Relaxed surfaces of ScSr2W2N6 (I4/mmm)

Miller indices refer to the conventional cell with roughly a = 3.9 Å, c = 19.5 Å. A slab's termination, or an adsorbate's site, needn't be the most stable one. Unless it was free, the lattice is the bulk crystal's, which may come from another functional.

A (001) slab (12 N, 2 Sc, 4 Sr and 4 W atoms), relaxed in r2SCAN:
22
Lattice="3.8913 0 0 0 3.8913 0 0 0 32.6229" pbc="T T F"
N 0 0 7.701
Sr 1.946 1.946 7.826
W 0 0 9.53
N 1.946 0 9.935
N 0 1.946 9.935
Sc 1.946 1.946 11.382
N 1.946 0 12.789
N 0 1.946 12.789
W 0 0 13.199
N 0 0 15.04
Sr 1.946 1.946 14.95
N 1.946 1.946 17.583
Sr 0 0 17.672
W 1.946 1.946 19.424
N 1.946 0 19.834
N 0 1.946 19.834
Sc 0 0 21.24
N 1.946 0 22.688
N 0 1.946 22.688
W 1.946 1.946 23.093
Sr 0 0 24.797
N 1.946 1.946 24.922
